Relaxed surfaces of BaAuC6 (Immm)

Miller indices refer to the conventional cell with roughly a = 4.9 Å, b = 8.6 Å, c = 47.4 Å. A slab's termination, or an adsorbate's site, needn't be the most stable one. Unless it was free, the lattice is the bulk crystal's, which may come from another functional.

A (125) slab (32 Au, 32 Ba and 192 C atoms), relaxed in r2SCAN+rVV10 with the first 95 atoms held:
256
Lattice="13.0642 0 0 2.8062 24.6806 0 0 0 28.0061" pbc="T T F"
C 11.649 2.412 11.956
C 5.123 2.523 12.004
C 6.989 7.657 12.069
C 13.522 7.852 12.136
C 3.727 2.386 12.244
C 10.25 2.39 12.234
C 2.33 12.985 12.206
C 8.853 13.102 12.238
C 5.591 7.637 12.348
Au 11.19 22.185 12.253
C 12.122 7.742 12.382
Ba 13.993 24.145 12.366
Ba 13.055 4.907 12.541
C 13.993 12.909 12.467
C 7.452 13.034 12.499
Au 2.795 17.819 12.456
Ba 5.594 19.919 12.612
C 0.929 2.123 12.724
Ba 8.39 10.25 12.682
C 7.452 2.248 12.756
C 9.323 7.415 12.841
Au 8.392 22.018 12.767
C 2.79 7.519 12.876
Ba 10.258 15.692 12.858
C 12.592 2.055 12.986
C 6.051 2.172 13.018
C 4.653 12.77 12.98
C 11.195 12.767 12.99
Au 13.061 17.652 12.971
C 7.923 7.304 13.088
C 1.391 7.499 13.155
C 3.258 12.634 13.219
C 9.796 12.745 13.268
C 9.782 1.883 13.482
C 3.259 1.995 13.528
C 5.123 7.129 13.595
C 8.381 1.775 13.729
C 11.654 7.323 13.663
C 13.523 12.455 13.735
C 1.858 1.893 13.781
C 6.984 12.572 13.766
Au 2.795 21.664 13.789
C 3.722 7.063 13.858
C 10.255 7.166 13.895
Ba 5.594 23.658 13.907
C 5.586 12.418 13.998
C 12.127 12.414 14.008
Au 7.455 17.302 13.981
Ba 10.258 19.39 14.139
C 5.582 1.685 14.269
C 12.124 1.681 14.28
Au 13.061 21.477 14.296
C 7.454 6.932 14.383
C 0.923 7.036 14.42
Ba 1.858 15.121 14.37
C 10.725 1.526 14.512
C 4.187 1.643 14.542
C 2.787 12.206 14.496
C 9.328 12.324 14.548
Au 4.657 17.115 14.489
C 6.056 6.775 14.614
C 12.587 6.97 14.682
C 1.387 12.104 14.749
C 7.928 12.215 14.796
C 7.913 1.354 15.01
C 1.388 1.465 15.058
C 3.254 6.599 15.123
C 9.787 6.794 15.19
C 6.515 1.332 15.288
C 13.056 1.328 15.298
C 11.658 11.927 15.26
C 5.118 12.043 15.292
Au 7.455 21.127 15.307
C 1.856 6.579 15.402
C 8.386 6.683 15.436
Ba 10.258 23.087 15.42
C 10.258 11.851 15.521
Au 12.124 16.761 15.51
Ba 9.319 3.849 15.595
C 3.717 11.976 15.554
Ba 4.655 9.192 15.736
Ba 14.922 18.86 15.666
C 10.258 1.065 15.778
C 3.716 1.19 15.81
Au 4.657 20.96 15.821
C 5.588 6.357 15.895
C 12.119 6.461 15.93
Ba 6.523 14.634 15.912
C 8.857 0.997 16.04
C 7.459 11.709 16.044
C 13.982 11.712 16.034
Au 9.326 16.594 16.025
C 2.316 1.113 16.072
C 4.187 6.246 16.142
C 10.72 6.441 16.209
Ba 3.287 6.145 7.504
Ba 8.82 17.124 7.836
C 1.761 8.556 8.282
Au 7.27 23.476 8.324
C 12.98 4.072 8.368
C 7.273 15.043 8.4
Ba 4.618 21.335 8.414
C 8.297 9.258 8.534
C 11.775 3.913 8.635
C 6.437 4.193 8.552
C 13.617 8.907 8.579
C 5.193 4.15 8.653
C 7.104 8.967 8.666
Ba 12.315 11.459 8.659
C 3.714 14.628 8.669
C 10.025 14.927 8.651
Au 12.111 19.765 8.719
C 2.474 14.532 8.829
C 4.193 8.325 8.894
C 8.637 14.587 8.91
C 2.359 3.899 9.004
C 8.923 3.853 8.998
C 0.999 3.691 9.227
C 2.835 8.425 9.233
C 10.749 9.301 9.207
C 6.294 14.297 9.191
C 12.514 14.433 9.224
Ba 1.913 0.698 9.303
C 7.573 3.794 9.271
Au 14.98 23.152 9.297
C 9.395 9 9.389
C 4.833 14.195 9.389
Ba 13.717 16.821 9.389
C 11.079 14.321 9.476
Au 6.545 19.025 9.518
Au 12.238 22.709 9.71
C 11.154 3.356 9.756
C 4.63 3.51 9.807
C 6.48 8.4 9.786
Ba 9.257 20.927 9.768
C 13.049 8.684 9.869
C 9.765 3.326 9.992
C 3.237 3.398 10.012
C 5.08 8.224 9.986
C 8.379 13.751 10.019
C 1.818 13.96 9.956
Au 3.706 18.731 10.003
C 11.633 8.73 10.15
C 7.008 13.615 10.229
C 13.446 13.898 10.181
C 0.463 3.017 10.433
C 7.001 3.216 10.521
C 2.324 8.241 10.577
C 8.867 8.28 10.56
C 12.125 2.865 10.676
C 4.232 13.61 10.653
C 10.712 13.596 10.689
Ba 6.623 0.077 10.767
C 5.598 3.08 10.763
C 7.457 8.081 10.779
C 13.991 8.255 10.854
C 2.804 13.525 10.928
Au 6.509 22.79 10.89
C 9.336 13.412 10.956
Au 11.175 18.398 11.02
C 2.79 2.808 11.246
C 9.311 2.8 11.235
Ba 5.701 16.25 11.223
Ba 14.058 20.399 11.242
C 4.646 7.944 11.317
Au 3.77 22.657 11.338
C 11.185 8.12 11.368
C 1.402 2.633 11.466
C 7.925 2.758 11.504
C 6.505 13.228 11.461
C 13.053 13.334 11.465
Au 8.424 18.171 11.456
C 3.256 7.914 11.594
C 9.795 7.909 11.578
C 5.111 13.193 11.702
C 11.66 13.214 11.706
C 12.587 11.51 16.252
C 6.071 11.743 16.312
C 6.048 0.915 16.567
C 12.587 0.88 16.571
C 1.387 6.068 16.648
C 7.913 6.184 16.698
C 9.758 11.204 16.743
C 4.658 0.829 16.815
C 11.188 0.757 16.829
C 3.236 11.544 16.812
C 6.528 5.953 16.894
C 13.061 6.027 16.914
Au 3.678 16.208 16.949
Au 12.127 20.696 16.876
Ba 15.023 22.521 16.888
C 8.344 11.096 17.003
C 1.862 11.269 17.019
Ba 6.477 18.374 17.102
Au 9.314 20.355 17.168
C 1.849 0.614 17.331
C 8.386 0.647 17.335
C 3.718 5.654 17.36
C 12.144 10.801 17.438
Ba 11.083 14.012 17.424
Au 14.011 16.027 17.369
C 10.245 5.956 17.477
C 5.588 11.244 17.527
C 0.449 0.502 17.587
C 6.983 0.581 17.595
C 2.311 5.55 17.602
C 10.709 10.6 17.634
C 8.834 5.776 17.706
C 4.194 11.146 17.761
C 10.728 0.256 18.085
C 4.22 0.399 18.108
C 6.087 5.25 18.059
C 7.803 10.262 18.091
C 1.522 10.42 18.147
C 12.616 5.531 18.179
C 2.821 0.241 18.306
C 4.683 5.139 18.263
C 6.283 10.226 18.268
C 13.135 10.231 18.319
Au 3.808 20.103 18.304
C 9.306 0.27 18.353
C 11.216 5.483 18.407
Au 8.375 15.836 18.494
C 3.938 10.027 18.629
Ba 11.256 17.979 18.636
C 10.101 9.764 18.709
Au 14.13 19.932 18.706
C 1.753 4.962 18.833
C 8.31 4.988 18.835
Au 5.639 15.515 18.813
C 15.769 24.586 18.827
C 6.489 0.209 18.9
C 5.26 9.397 18.884
C 8.723 9.574 18.886
C 2.54 9.681 18.866
Ba 2.781 13.633 18.855
C 6.963 4.658 18.994
Ba 6.976 22.204 18.963
C 14.404 24.397 19.068
C 5.105 0.087 19.164
C 13.47 5.033 19.181
C 12.529 9.408 19.328
C 4.101 4.515 19.403
C 11.263 9.31 19.363
C 10.596 4.857 19.492
C 5.051 24.324 19.459
C 2.859 4.527 19.606
C 3.816 24.178 19.596
C 8.778 0.104 19.659
C 9.397 4.615 19.679
Au 12.928 15.093 19.755
Au 9.995 20.83 19.786
C 7.481 0.206 19.953
Ba 1.484 7.512 20.176
Ba 12.737 22.541 20.391
Ba 5.984 2.51 20.539

A (121) slab (32 Au, 32 Ba and 192 C atoms), relaxed in r2SCAN+rVV10 with the first 91 atoms held:
256
Lattice="13.0642 0 0 -4.6644 23.3763 0 0 0 28.6985" pbc="T T F"
C 11.659 6.53 12.033
C 5.136 6.65 12.049
C 1.4 16.615 12.195
C 7.938 16.735 12.213
Au 2.798 21.272 12.249
C 10.258 6.49 12.3
C 3.735 6.617 12.319
Ba 6.532 14.174 12.299
C 5.131 11.511 12.384
C -1.4 11.717 12.398
Au 7.463 1.955 12.531
C 3.733 11.564 12.659
C 10.264 11.674 12.665
C -1.4 16.577 12.74
C 5.126 16.698 12.738
Ba 0 19.317 12.656
C 7.46 6.544 12.845
C 0.937 6.543 12.856
Ba 0 23.265 12.929
C -2.795 16.609 13.014
C 3.728 16.61 13.003
C -0.462 6.455 13.12
C 6.064 6.576 13.119
Ba 4.664 3.836 13.203
C 7.465 11.479 13.193
C 0.932 11.588 13.199
Au -2.798 21.197 13.328
C 6.065 11.436 13.46
C -0.467 11.642 13.474
C 0.929 16.536 13.539
Au 1.866 1.881 13.609
C 9.791 6.418 13.646
Ba 11.197 8.979 13.559
C 7.47 16.663 13.559
C 3.265 6.538 13.664
C -0.471 16.503 13.81
C 6.07 16.623 13.826
C 1.869 6.469 13.931
C 8.392 6.469 13.92
Au 7.468 21.171 13.868
C 3.264 11.399 13.996
C 9.796 11.605 14.011
Au 12.132 1.833 14.148
C 1.864 11.404 14.266
C 8.397 11.514 14.275
C -3.264 16.466 14.349
C 3.259 16.587 14.35
Ba 4.664 19.249 14.271
C -0.93 6.34 14.463
C 5.594 6.469 14.462
Ba 4.664 23.153 14.541
C 8.4 16.461 14.621
C 1.859 16.59 14.62
C 10.734 6.343 14.733
C 4.193 6.464 14.734
Ba 9.329 3.681 14.812
C 5.596 11.416 14.807
C -0.935 11.525 14.816
Au 1.861 21.097 14.935
C 4.198 11.325 15.072
C 10.729 11.53 15.087
Au 6.525 1.759 15.215
C -0.94 16.461 15.152
C 5.601 16.46 15.163
C 7.924 6.307 15.257
C 1.4 6.426 15.273
C -2.336 16.392 15.419
C 4.203 16.511 15.437
C 6.523 6.266 15.524
C 0 6.394 15.544
Ba 2.797 13.95 15.524
Au -0.937 21.049 15.474
C 1.396 11.287 15.609
C 7.929 11.493 15.622
Au 3.728 1.732 15.755
C -0.003 11.341 15.883
C 6.528 11.451 15.89
Ba -3.735 19.093 15.88
C 7.929 16.354 15.964
C 1.391 16.475 15.963
C 3.724 6.32 16.069
C 10.266 6.32 16.08
C -0.008 16.386 16.227
C 6.534 16.385 16.238
Ba -3.735 23.041 16.154
C 8.867 6.231 16.345
C 2.329 6.352 16.343
Ba 0.929 3.613 16.427
C 3.73 11.255 16.418
C 10.261 11.365 16.424
Au 6.53 20.974 16.552
Ba 1.898 9.329 7.453
Ba -2.388 14.03 7.66
C 4.129 16.757 8.038
C -0.062 7.174 8.115
C 6.436 6.654 8.187
C 2.899 16.678 8.237
C 5.197 6.675 8.347
C -1.266 6.991 8.426
C -3.019 16.442 8.411
Ba 3.75 0.044 8.455
Ba 3.397 4.369 8.494
C -0.07 11.217 8.463
C 6.459 11.963 8.542
C 6.641 16.793 8.607
C -1.286 11.517 8.725
C 5.251 11.774 8.73
C -0.267 16.332 8.67
Au -3.934 22.293 8.719
C 8.916 6.696 8.753
C 2.357 6.947 8.786
Au 0.973 1.87 8.912
C 5.266 16.74 8.909
C 7.558 6.699 9.038
C 0.992 6.929 9.078
C 8.932 12.131 9.136
C -1.639 16.571 9.057
Au 6.414 21.663 9.127
C 2.351 11.304 9.153
Au 11.269 1.925 9.429
C 0.99 11.376 9.443
C 7.57 11.957 9.411
Ba 3.768 19.41 9.395
C 2.209 16.592 9.469
C 9.075 16.642 9.474
C 11.168 6.812 9.648
C 4.63 6.787 9.653
C 0.766 16.535 9.696
C 7.562 16.687 9.668
Ba 8.57 4.016 9.812
C 9.772 6.728 9.873
C 3.241 6.857 9.895
Ba 8.445 0.069 10.016
C 4.636 11.597 9.982
C -1.872 11.72 9.994
Au 0.998 21.451 10.142
C 3.236 11.489 10.227
C 9.787 11.885 10.23
Au 5.67 2.193 10.278
C 4.668 16.684 10.27
C 6.999 6.681 10.418
C 0.466 6.792 10.432
C -1.879 16.804 10.432
Ba 8.543 19.436 10.393
C 3.224 16.636 10.538
C 5.604 6.697 10.698
C -0.927 6.752 10.7
C -3.249 16.805 10.689
Au -1.82 21.442 10.723
C 0.472 11.566 10.784
C 7.022 11.666 10.756
Au 2.914 2.133 10.983
C 5.607 11.564 11.026
C -0.924 11.668 11.05
C 0.449 16.616 11.106
C 7.043 16.755 11.066
C 9.319 6.634 11.229
C 2.793 6.694 11.248
C -0.923 16.687 11.427
C 5.615 16.773 11.354
Ba -0.016 3.883 11.488
C 7.926 6.626 11.497
C 1.404 6.672 11.514
Ba 8.333 23.33 11.545
C 2.791 11.567 11.582
C 9.331 11.721 11.581
C 7.941 11.6 11.841
Au 5.592 21.194 11.782
C 1.401 11.591 11.854
C 2.792 16.649 11.917
C 9.325 16.733 11.98
Au 10.232 2.034 12.078
C 2.328 11.189 16.678
C 8.861 11.348 16.685
Au 11.14 1.783 16.796
C -2.792 16.3 16.768
C 3.739 16.537 16.792
C 6.061 6.209 16.869
C -0.472 6.336 16.895
C 8.867 16.264 17.014
Au 3.761 21.024 17.033
C 4.67 6.247 17.135
C 2.337 16.485 17.068
C 11.196 6.265 17.161
C -0.471 11.224 17.232
C 6.065 11.217 17.217
Au 8.391 1.73 17.345
C 4.675 11.125 17.479
C -1.869 11.22 17.498
Ba 0.942 22.995 17.475
C -0.478 16.419 17.62
C 6.057 16.41 17.556
C 8.391 6.16 17.676
C 1.864 6.3 17.7
Ba 1.004 19.182 17.71
C 6.995 6.177 17.945
C -1.915 16.409 17.884
C 4.689 16.562 17.856
C 0.457 6.29 17.976
C 1.863 11.041 18.026
C 8.386 11.087 18.003
Au -1.853 20.883 18.108
C 6.992 10.971 18.262
C 0.455 11.053 18.304
C 8.369 16.379 18.299
Au 2.744 1.458 18.405
C 4.236 6.237 18.497
C 10.737 6.166 18.514
C 1.938 16.54 18.467
Au 8.481 20.922 18.509
Ba 5.485 3.435 18.56
C 7.004 16.483 18.561
C 2.838 6.226 18.742
C 0.473 16.449 18.718
Au -0.016 1.538 18.824
C 9.309 6.094 18.759
C 4.234 10.801 18.794
C 10.738 10.994 18.843
C 2.836 10.82 19.042
C 9.325 10.907 19.055
Ba 5.679 22.783 19.08
C 4.329 16.886 19.205
C -0.086 6.177 19.338
C 6.508 6.27 19.306
C -2.457 16.637 19.261
C 6.478 10.519 19.546
C 9.105 16.77 19.46
C 2.876 16.914 19.471
C 11.617 6.106 19.63
C 5.127 6.26 19.586
Ba -1.162 13.782 19.558
C -0.094 10.829 19.656
Au 2.773 21.382 19.71
C 5.119 10.432 19.816
Au 7.551 1.082 19.923
Ba 10.246 3.631 19.881
C 6.769 17.01 19.862
C 2.232 6.194 20.008
C -1.461 10.784 19.951
C -0.125 16.383 20.024
C 8.797 6.079 20.105
Au 0.019 21.131 20.137
Au 4.746 0.703 20.22
C 1.013 6.162 20.227
C -1.429 16.679 20.245
C 5.384 17.252 20.196
C 8.763 10.466 20.272
C 2.223 10.619 20.287
C 7.507 6.383 20.365
C 8.156 17.269 20.45
C 7.534 10.114 20.469
C 1.009 10.654 20.533
Ba -2.897 19.036 20.846
Ba 10.151 8.228 20.921
Ba 5.455 8.244 21.34
Ba 3.388 18.576 21.393

A (103) slab (24 Au, 24 Ba and 144 C atoms), relaxed in r2SCAN+rVV10 with the first 89 atoms held:
192
Lattice="8.5484 0 0 -4.2742 24.4692 0 0 0 31.6132" pbc="T T F"
C -0.709 12.489 12.608
C 0.709 12.489 12.608
C 3.553 12.604 12.643
C 4.995 12.604 12.643
Au -2.844 17.305 12.84
Au 2.844 17.305 12.84
C 1.432 1.835 13.108
C 2.857 1.835 13.108
C 5.692 1.835 13.108
C 7.117 1.835 13.108
C 3.561 6.901 13.421
C 4.987 6.901 13.421
C -0.713 7.098 13.484
C 0.713 7.098 13.484
Ba 0 19.234 13.453
C -1.417 12.164 13.798
C 1.417 12.164 13.798
C 2.843 12.164 13.798
C 5.706 12.164 13.798
Au -2.844 21.163 14.066
Au 2.844 21.163 14.066
C 0.721 1.395 14.263
C 7.828 1.395 14.263
C 3.565 1.51 14.298
C 4.984 1.51 14.298
C 2.848 6.55 14.606
C 5.7 6.55 14.606
C 1.424 6.655 14.639
C 7.124 6.655 14.639
Ba 4.274 14.757 14.622
Ba 0 23.006 14.651
C -0.709 11.742 14.957
C 0.709 11.742 14.957
C 3.553 11.857 14.995
C 4.995 11.857 14.995
Au -1.422 16.547 15.191
Au 1.422 16.547 15.191
C 1.434 1 15.434
C 7.115 1 15.434
Ba 4.274 9.053 15.401
C 2.854 1.122 15.473
C 5.694 1.122 15.473
C 3.561 6.153 15.776
C 4.987 6.153 15.776
C -0.713 6.35 15.837
C 0.713 6.35 15.837
Ba 4.274 18.486 15.807
C -1.42 11.381 16.141
C 1.42 11.381 16.141
Ba 0 3.45 16.212
C 2.841 11.503 16.179
C 5.708 11.503 16.179
Au -1.422 20.425 16.423
Au 1.422 20.425 16.423
C 0.721 0.646 16.618
C 7.828 0.646 16.618
C 3.565 0.761 16.656
C 4.984 0.761 16.656
C 2.85 5.849 16.974
C 5.698 5.849 16.974
C 1.426 5.953 17.007
C 7.123 5.953 17.007
Ba 0 13.967 16.962
Ba 4.274 22.216 16.992
C -0.709 10.993 17.315
C 0.709 10.993 17.315
C 3.553 11.109 17.35
C 4.995 11.109 17.35
Au 2.844 15.809 17.548
Au 5.704 15.809 17.548
C 1.432 0.339 17.815
C 2.857 0.339 17.815
C 5.692 0.339 17.815
C 7.117 0.339 17.815
C 3.561 5.406 18.129
C 4.987 5.406 18.129
C -0.713 5.602 18.192
C 0.713 5.602 18.192
Ba 0 17.738 18.16
C -1.417 10.668 18.506
C 1.417 10.668 18.506
C 2.843 10.668 18.506
C 5.706 10.668 18.506
Au -2.844 19.667 18.773
Au 2.844 19.667 18.773
C 3.565 0.014 19.006
C 4.984 0.014 19.006
C -3.553 24.368 18.971
C 3.553 24.368 18.971
C 3.625 13.969 7.941
C 4.923 13.969 7.941
C -0.631 13.922 7.971
C 0.631 13.922 7.971
Ba 4.274 10.63 8.707
C -1.437 13.572 9.062
C 1.437 13.572 9.062
C 2.841 13.582 9.067
C 5.707 13.582 9.067
C -0.617 9.521 9.359
C 0.617 9.521 9.359
Au -2.889 22.67 9.606
Au 2.889 22.67 9.606
Ba 4.274 16.214 9.789
Ba 4.274 0.095 9.858
C -0.709 13.186 10.24
C 0.709 13.186 10.24
C -1.518 8.884 10.264
C 1.518 8.884 10.264
C 2.897 8.9 10.253
C 5.652 8.9 10.253
C 3.561 13.266 10.271
C 4.987 13.266 10.271
Au -1.407 18.078 10.555
Au 1.407 18.078 10.555
C 2.815 2.455 10.745
C 5.734 2.455 10.745
Ba 0 4.879 10.714
C 1.491 2.612 10.765
C 7.058 2.612 10.765
Ba 4.274 20.028 11.241
C -0.716 8.208 11.287
C 0.716 8.208 11.287
C 3.55 8.178 11.278
C 4.998 8.178 11.278
C -1.421 12.863 11.435
C 1.421 12.863 11.435
C 2.842 12.943 11.466
C 5.707 12.943 11.466
Au -1.38 21.979 11.818
Au 1.38 21.979 11.818
C 3.568 2.182 11.924
C 4.981 2.182 11.924
C 0.723 2.277 11.936
C 7.825 2.277 11.936
Ba 0 15.517 12.174
Ba 4.274 23.757 12.248
C 2.853 7.526 12.329
C 5.696 7.526 12.329
C 1.428 7.582 12.349
C 7.12 7.582 12.349
C 2.846 4.922 19.264
C 5.702 4.922 19.264
C 1.422 4.979 19.285
C 7.127 4.979 19.285
Ba 0 21.497 19.405
Ba 4.274 13.144 19.548
C 3.55 10.205 19.667
C 4.999 10.205 19.667
C -0.708 10.28 19.678
C 0.708 10.28 19.678
Au -1.397 14.958 19.818
Au 1.397 14.958 19.818
C -2.842 24.025 20.146
C 2.842 24.025 20.146
C -1.421 24.108 20.178
C 1.421 24.108 20.178
C -0.724 4.33 20.338
C 0.724 4.33 20.338
C 3.558 4.298 20.327
C 4.99 4.298 20.327
Ba 4.274 16.983 20.331
C 2.791 9.883 20.847
C 5.757 9.883 20.847
Ba 4.274 7.622 20.904
C -1.457 10.014 20.864
C 1.457 10.014 20.864
Au -1.461 18.869 21.061
Au 1.461 18.869 21.061
C -3.562 23.702 21.342
C 3.562 23.702 21.342
C 1.377 3.609 21.364
C 2.756 3.624 21.352
C 5.793 3.624 21.352
C 7.171 3.609 21.364
C -0.709 23.782 21.373
C 0.709 23.782 21.373
Ba 0 12.187 21.82
Ba 4.274 20.746 21.859
Au 2.854 14.507 22.208
Au 5.694 14.507 22.208
C 3.657 2.988 22.258
C 4.891 2.988 22.258
Ba 0 16.378 22.486
C -2.842 23.383 22.546
C -1.437 23.389 22.549
C 1.437 23.389 22.549
C 2.842 23.383 22.546
Ba 0 1.866 22.892
C -0.631 23.028 23.638
C 0.631 23.028 23.638
C -3.624 22.99 23.672
C 3.624 22.99 23.672
